Relaxed structures from a DFT study of the etch step *Nb + *Cl → NbCl(g) (the Nb is an adatom, and takes Cl from the terrace) on Nb(110) with 0.8 Cl per nm² on its terrace

They can include metastable forms and reference structures, such as a clean host or a free molecule. Learned potentials proposed many of the starting structures, and made any amorphous part.

A slab (1 Cl and 65 Nb atoms), relaxed in r2SCAN+rVV10 with the first 32 atoms held:
66
Lattice="11.4108 0 0 -3.8036 10.7582 0 0 0 22.5" pbc="T T F"
Nb 0.951 1.345 6
Nb 3.804 1.345 6
Nb 6.656 1.345 6
Nb 9.509 1.345 6
Nb 0 4.034 6
Nb 2.853 4.034 6
Nb 5.705 4.034 6
Nb 8.558 4.034 6
Nb -0.951 6.724 6
Nb 1.902 6.724 6
Nb 4.755 6.724 6
Nb 7.607 6.724 6
Nb -1.902 9.413 6
Nb 0.951 9.413 6
Nb 3.804 9.413 6
Nb 6.656 9.413 6
Nb 0 0 8.329
Nb 2.853 0 8.329
Nb 5.705 0 8.329
Nb 8.558 0 8.329
Nb -0.951 2.69 8.329
Nb 1.902 2.69 8.329
Nb 4.755 2.69 8.329
Nb 7.607 2.69 8.329
Nb -1.902 5.379 8.329
Nb 0.951 5.379 8.329
Nb 3.804 5.379 8.329
Nb 6.656 5.379 8.329
Nb -2.853 8.069 8.329
Nb 0 8.069 8.329
Nb 2.853 8.069 8.329
Nb 5.705 8.069 8.329
Nb 9.518 1.346 10.639
Nb 2.86 4.029 10.572
Nb 8.55 4.026 10.622
Nb 0.956 9.424 10.622
Nb 3.805 9.405 10.64
Nb 6.646 9.42 10.643
Nb 0.947 1.339 10.667
Nb 3.837 1.323 10.659
Nb 6.677 1.33 10.674
Nb 5.737 4.01 10.659
Nb -0.019 4.061 10.693
Nb -0.967 6.735 10.723
Nb 1.869 6.734 10.693
Nb 4.759 6.73 10.667
Nb 7.603 6.734 10.677
Nb -1.914 9.414 10.676
Nb 1.907 2.642 12.792
Nb 3.85 5.391 12.791
Nb 7.709 2.656 12.92
Nb 10.405 2.71 12.906
Nb 6.714 5.345 12.927
Nb 2.814 8.115 12.906
Nb 5.706 8.117 12.949
Nb 8.45 8.145 12.938
Nb -0.902 10.715 12.925
Nb 1.969 10.674 12.924
Nb 4.793 10.731 12.91
Nb 7.561 10.742 12.948
Nb 4.846 2.626 12.951
Nb 9.381 5.351 12.966
Nb -0.017 8.197 12.965
Nb 0.95 5.379 13.052
Nb 2.912 3.997 14.624
Cl -0.751 6.582 14.788

A slab (1 Cl and 65 Nb atoms), relaxed in r2SCAN+rVV10 with the first 32 atoms held:
66
Lattice="11.4108 0 0 -3.8036 10.7582 0 0 0 22.5" pbc="T T F"
Nb 0.951 1.345 6
Nb 3.804 1.345 6
Nb 6.656 1.345 6
Nb 9.509 1.345 6
Nb 0 4.034 6
Nb 2.853 4.034 6
Nb 5.705 4.034 6
Nb 8.558 4.034 6
Nb -0.951 6.724 6
Nb 1.902 6.724 6
Nb 4.755 6.724 6
Nb 7.607 6.724 6
Nb -1.902 9.413 6
Nb 0.951 9.413 6
Nb 3.804 9.413 6
Nb 6.656 9.413 6
Nb 0 0 8.329
Nb 2.853 0 8.329
Nb 5.705 0 8.329
Nb 8.558 0 8.329
Nb -0.951 2.69 8.329
Nb 1.902 2.69 8.329
Nb 4.755 2.69 8.329
Nb 7.607 2.69 8.329
Nb -1.902 5.379 8.329
Nb 0.951 5.379 8.329
Nb 3.804 5.379 8.329
Nb 6.656 5.379 8.329
Nb -2.853 8.069 8.329
Nb 0 8.069 8.329
Nb 2.853 8.069 8.329
Nb 5.705 8.069 8.329
Nb 5.746 4.021 10.638
Nb -0.953 6.723 10.644
Nb 4.758 6.717 10.556
Nb -1.916 9.406 10.63
Nb 6.651 1.338 10.666
Nb 9.517 1.336 10.665
Nb 0.951 1.357 10.665
Nb 3.792 1.355 10.712
Nb -0.005 4.037 10.659
Nb 2.838 4.034 10.683
Nb 8.576 4.02 10.673
Nb 1.869 6.748 10.671
Nb 7.642 6.698 10.657
Nb 0.934 9.432 10.693
Nb 3.78 9.429 10.666
Nb 6.665 9.414 10.652
Nb 3.777 5.358 12.776
Nb 5.731 8.073 12.787
Nb 0.019 0.018 12.915
Nb 5.689 0.038 12.932
Nb 8.526 0.004 12.929
Nb 7.666 2.611 12.925
Nb -0.935 2.685 12.925
Nb 6.712 5.318 12.939
Nb -1.833 5.354 12.931
Nb 0.867 5.404 12.944
Nb -2.788 8.036 12.934
Nb -0.099 8.099 12.92
Nb 2.819 8.104 12.943
Nb 1.823 2.711 12.996
Nb 4.866 2.705 12.987
Nb -1.031 10.718 12.976
Nb 4.748 6.675 14.61
Cl 3.447 1.606 14.803

A slab (1 Cl and 65 Nb atoms), relaxed in r2SCAN+rVV10 with the first 32 atoms held:
66
Lattice="11.4108 0 0 -3.8036 10.7582 0 0 0 22.5" pbc="T T F"
Nb 0.951 1.345 6
Nb 3.804 1.345 6
Nb 6.656 1.345 6
Nb 9.509 1.345 6
Nb 0 4.034 6
Nb 2.853 4.034 6
Nb 5.705 4.034 6
Nb 8.558 4.034 6
Nb -0.951 6.724 6
Nb 1.902 6.724 6
Nb 4.755 6.724 6
Nb 7.607 6.724 6
Nb -1.902 9.413 6
Nb 0.951 9.413 6
Nb 3.804 9.413 6
Nb 6.656 9.413 6
Nb 0 0 8.329
Nb 2.853 0 8.329
Nb 5.705 0 8.329
Nb 8.558 0 8.329
Nb -0.951 2.69 8.329
Nb 1.902 2.69 8.329
Nb 4.755 2.69 8.329
Nb 7.607 2.69 8.329
Nb -1.902 5.379 8.329
Nb 0.951 5.379 8.329
Nb 3.804 5.379 8.329
Nb 6.656 5.379 8.329
Nb -2.853 8.069 8.329
Nb 0 8.069 8.329
Nb 2.853 8.069 8.329
Nb 5.705 8.069 8.329
Nb 3.806 1.334 10.645
Nb 6.671 1.332 10.647
Nb 9.511 1.344 10.632
Nb 8.573 4.022 10.645
Nb 1.897 6.718 10.576
Nb 0.941 1.354 10.656
Nb -0.007 4.036 10.669
Nb 2.888 4.005 10.66
Nb 5.743 4.013 10.678
Nb 4.79 6.701 10.671
Nb 7.604 6.734 10.672
Nb -0.981 6.753 10.72
Nb -1.929 9.434 10.693
Nb 0.925 9.425 10.661
Nb 3.81 9.421 10.655
Nb 6.635 9.427 10.654
Nb 0.969 5.319 12.785
Nb 2.886 8.084 12.786
Nb 5.658 0.03 12.923
Nb 8.556 0.04 12.946
Nb 11.33 0.046 12.928
Nb 2.775 0.083 12.899
Nb 1.967 2.643 12.931
Nb 4.842 2.577 12.921
Nb 7.686 2.642 12.918
Nb 10.444 2.672 12.945
Nb 3.905 5.294 12.933
Nb 6.764 5.334 12.892
Nb 5.715 8.073 12.947
Nb 9.454 5.353 13.009
Nb 0.017 8.106 13.025
Nb 8.403 8.158 12.961
Nb 2.14 6.632 14.618
Cl -1.58 7.117 14.838

A slab (1 Cl and 65 Nb atoms, net moment 0.9 μB), relaxed in r2SCAN+rVV10 with the first 32 atoms held:
66
Lattice="11.4108 0 0 -3.8036 10.7582 0 0 0 22.5" pbc="T T F"
Nb 0.951 1.345 6
Nb 3.804 1.345 6
Nb 6.656 1.345 6
Nb 9.509 1.345 6
Nb 0 4.034 6
Nb 2.853 4.034 6
Nb 5.705 4.034 6
Nb 8.558 4.034 6
Nb -0.951 6.724 6
Nb 1.902 6.724 6
Nb 4.755 6.724 6
Nb 7.607 6.724 6
Nb -1.902 9.413 6
Nb 0.951 9.413 6
Nb 3.804 9.413 6
Nb 6.656 9.413 6
Nb 0 0 8.329
Nb 2.853 0 8.329
Nb 5.705 0 8.329
Nb 8.558 0 8.329
Nb -0.951 2.69 8.329
Nb 1.902 2.69 8.329
Nb 4.755 2.69 8.329
Nb 7.607 2.69 8.329
Nb -1.902 5.379 8.329
Nb 0.951 5.379 8.329
Nb 3.804 5.379 8.329
Nb 6.656 5.379 8.329
Nb -2.853 8.069 8.329
Nb 0 8.069 8.329
Nb 2.853 8.069 8.329
Nb 5.705 8.069 8.329
Nb 9.517 1.346 10.638
Nb 2.861 4.028 10.588
Nb 8.551 4.025 10.624
Nb 0.957 9.424 10.624
Nb 3.804 9.406 10.638
Nb 6.645 9.421 10.638
Nb 0.945 1.336 10.662
Nb 3.833 1.324 10.657
Nb 6.673 1.332 10.671
Nb 5.735 4.014 10.657
Nb -0.016 4.057 10.694
Nb -0.963 6.733 10.726
Nb 1.875 6.731 10.694
Nb 4.761 6.734 10.661
Nb 7.603 6.735 10.676
Nb -1.912 9.414 10.676
Nb 1.916 2.652 12.807
Nb 3.845 5.38 12.805
Nb 4.836 2.631 12.948
Nb 7.702 2.658 12.916
Nb 10.414 2.711 12.905
Nb 6.71 5.343 12.924
Nb 2.815 8.106 12.906
Nb 5.7 8.112 12.93
Nb 8.451 8.146 12.929
Nb -0.899 10.723 12.926
Nb 1.964 10.679 12.916
Nb 4.787 10.736 12.904
Nb 7.565 10.748 12.929
Nb 0.964 5.371 13.047
Nb 9.389 5.353 12.965
Nb -0.015 8.193 12.965
Nb 2.929 3.987 14.701
Cl -0.734 6.571 14.789

A molecule (1 Cl and 1 Nb atoms, net moment 4 μB), relaxed in r2SCAN+rVV10:
2
pbc="F F F"
Nb 0.868 -0.637 -0.396
Cl -0.868 0.637 0.396

A slab (1 Cl and 65 Nb atoms, net moment 0.7 μB), relaxed in r2SCAN+rVV10 with the first 32 atoms held:
66
Lattice="11.4108 0 0 -3.8036 10.7582 0 0 0 22.5" pbc="T T F"
Nb 0.951 1.345 6
Nb 3.804 1.345 6
Nb 6.656 1.345 6
Nb 9.509 1.345 6
Nb 0 4.034 6
Nb 2.853 4.034 6
Nb 5.705 4.034 6
Nb 8.558 4.034 6
Nb -0.951 6.724 6
Nb 1.902 6.724 6
Nb 4.755 6.724 6
Nb 7.607 6.724 6
Nb -1.902 9.413 6
Nb 0.951 9.413 6
Nb 3.804 9.413 6
Nb 6.656 9.413 6
Nb 0 0 8.329
Nb 2.853 0 8.329
Nb 5.705 0 8.329
Nb 8.558 0 8.329
Nb -0.951 2.69 8.329
Nb 1.902 2.69 8.329
Nb 4.755 2.69 8.329
Nb 7.607 2.69 8.329
Nb -1.902 5.379 8.329
Nb 0.951 5.379 8.329
Nb 3.804 5.379 8.329
Nb 6.656 5.379 8.329
Nb -2.853 8.069 8.329
Nb 0 8.069 8.329
Nb 2.853 8.069 8.329
Nb 5.705 8.069 8.329
Nb 0.002 4.035 10.649
Nb 5.695 4.023 10.598
Nb 7.618 6.734 10.645
Nb -1.903 9.417 10.633
Nb 0.941 9.416 10.646
Nb 0.956 1.339 10.652
Nb 6.687 1.334 10.713
Nb 9.523 1.327 10.682
Nb 3.798 1.355 10.689
Nb 2.811 4.05 10.662
Nb 8.604 4.016 10.65
Nb -0.957 6.732 10.654
Nb 1.879 6.74 10.679
Nb 4.733 6.743 10.667
Nb 3.802 9.418 10.674
Nb 6.666 9.402 10.655
Nb 6.693 5.414 12.769
Nb -0.881 2.653 12.917
Nb 1.863 2.728 12.929
Nb 4.707 2.737 12.881
Nb -1.836 5.342 12.925
Nb 0.831 5.427 12.929
Nb 3.735 5.419 12.935
Nb -2.855 8.092 12.929
Nb -0.043 8.119 12.907
Nb 2.787 8.135 12.926
Nb -3.757 10.715 12.912
Nb 4.855 10.665 12.924
Nb -0.988 10.757 12.904
Nb 7.719 2.685 12.981
Nb 5.682 8.077 12.95
Nb 1.916 10.702 12.96
Nb 5.607 4.36 14.73
Cl 6.193 1.739 14.873

A slab (1 Cl and 65 Nb atoms, net moment 1 μB), relaxed in r2SCAN+rVV10 with the first 32 atoms held:
66
Lattice="11.4108 0 0 -3.8036 10.7582 0 0 0 22.5" pbc="T T F"
Nb 0.951 1.345 6
Nb 3.804 1.345 6
Nb 6.656 1.345 6
Nb 9.509 1.345 6
Nb 0 4.034 6
Nb 2.853 4.034 6
Nb 5.705 4.034 6
Nb 8.558 4.034 6
Nb -0.951 6.724 6
Nb 1.902 6.724 6
Nb 4.755 6.724 6
Nb 7.607 6.724 6
Nb -1.902 9.413 6
Nb 0.951 9.413 6
Nb 3.804 9.413 6
Nb 6.656 9.413 6
Nb 0 0 8.329
Nb 2.853 0 8.329
Nb 5.705 0 8.329
Nb 8.558 0 8.329
Nb -0.951 2.69 8.329
Nb 1.902 2.69 8.329
Nb 4.755 2.69 8.329
Nb 7.607 2.69 8.329
Nb -1.902 5.379 8.329
Nb 0.951 5.379 8.329
Nb 3.804 5.379 8.329
Nb 6.656 5.379 8.329
Nb -2.853 8.069 8.329
Nb 0 8.069 8.329
Nb 2.853 8.069 8.329
Nb 5.705 8.069 8.329
Nb 0.966 1.336 10.646
Nb 0.011 4.035 10.646
Nb 5.708 4.038 10.593
Nb -1.902 9.413 10.63
Nb 6.671 9.403 10.644
Nb 3.796 1.335 10.65
Nb 6.686 1.32 10.667
Nb 9.539 1.318 10.675
Nb 8.596 4.012 10.661
Nb 2.837 4.052 10.661
Nb -0.962 6.73 10.657
Nb 1.874 6.741 10.693
Nb 4.721 6.741 10.723
Nb 7.607 6.735 10.664
Nb 0.931 9.429 10.653
Nb 3.793 9.414 10.674
Nb 4.757 2.666 12.804
Nb 6.72 5.373 12.791
Nb 5.702 0 12.94
Nb -0.825 2.642 12.922
Nb 7.714 2.621 12.93
Nb 1.871 2.726 12.917
Nb -1.834 5.327 12.929
Nb 0.852 5.424 12.896
Nb -2.845 8.088 12.932
Nb -0.07 8.128 12.922
Nb -3.74 10.705 12.91
Nb 4.829 10.678 12.892
Nb -0.99 10.757 12.931
Nb 3.793 5.342 13.021
Nb 5.71 8.122 13.007
Nb 2.714 8.183 12.958
Nb 5.928 3.847 14.691
Cl 4.161 7.188 14.839

A slab (1 Cl and 65 Nb atoms, net moment 0.7 μB), relaxed in r2SCAN+rVV10 with the first 32 atoms held:
66
Lattice="11.4108 0 0 -3.8036 10.7582 0 0 0 22.5" pbc="T T F"
Nb 0.951 1.345 6
Nb 3.804 1.345 6
Nb 6.656 1.345 6
Nb 9.509 1.345 6
Nb 0 4.034 6
Nb 2.853 4.034 6
Nb 5.705 4.034 6
Nb 8.558 4.034 6
Nb -0.951 6.724 6
Nb 1.902 6.724 6
Nb 4.755 6.724 6
Nb 7.607 6.724 6
Nb -1.902 9.413 6
Nb 0.951 9.413 6
Nb 3.804 9.413 6
Nb 6.656 9.413 6
Nb 0 0 8.329
Nb 2.853 0 8.329
Nb 5.705 0 8.329
Nb 8.558 0 8.329
Nb -0.951 2.69 8.329
Nb 1.902 2.69 8.329
Nb 4.755 2.69 8.329
Nb 7.607 2.69 8.329
Nb -1.902 5.379 8.329
Nb 0.951 5.379 8.329
Nb 3.804 5.379 8.329
Nb 6.656 5.379 8.329
Nb -2.853 8.069 8.329
Nb 0 8.069 8.329
Nb 2.853 8.069 8.329
Nb 5.705 8.069 8.329
Nb 2.84 4.022 10.597
Nb 8.56 4.036 10.648
Nb 4.765 6.735 10.645
Nb -1.914 9.417 10.645
Nb 6.654 9.416 10.632
Nb 3.835 1.333 10.713
Nb 6.673 1.325 10.682
Nb 9.516 1.339 10.651
Nb 0.943 1.356 10.69
Nb -0.042 4.049 10.662
Nb 5.75 4.015 10.654
Nb -0.975 6.741 10.678
Nb 1.879 6.742 10.667
Nb 7.6 6.733 10.651
Nb 0.948 9.418 10.673
Nb 3.815 9.4 10.654
Nb 3.839 5.417 12.763
Nb 1.856 2.742 12.881
Nb 7.681 2.652 12.915
Nb 10.42 2.727 12.928
Nb 6.722 5.344 12.928
Nb 0.881 5.42 12.939
Nb 9.386 5.43 12.931
Nb -0.068 8.135 12.926
Nb 2.829 8.079 12.949
Nb 5.705 8.091 12.935
Nb 8.513 8.119 12.909
Nb 2.003 10.66 12.924
Nb 4.807 10.711 12.912
Nb 7.566 10.756 12.907
Nb 4.871 2.677 12.984
Nb -0.938 10.701 12.956
Nb 2.782 4.366 14.726
Cl 3.328 1.754 14.874
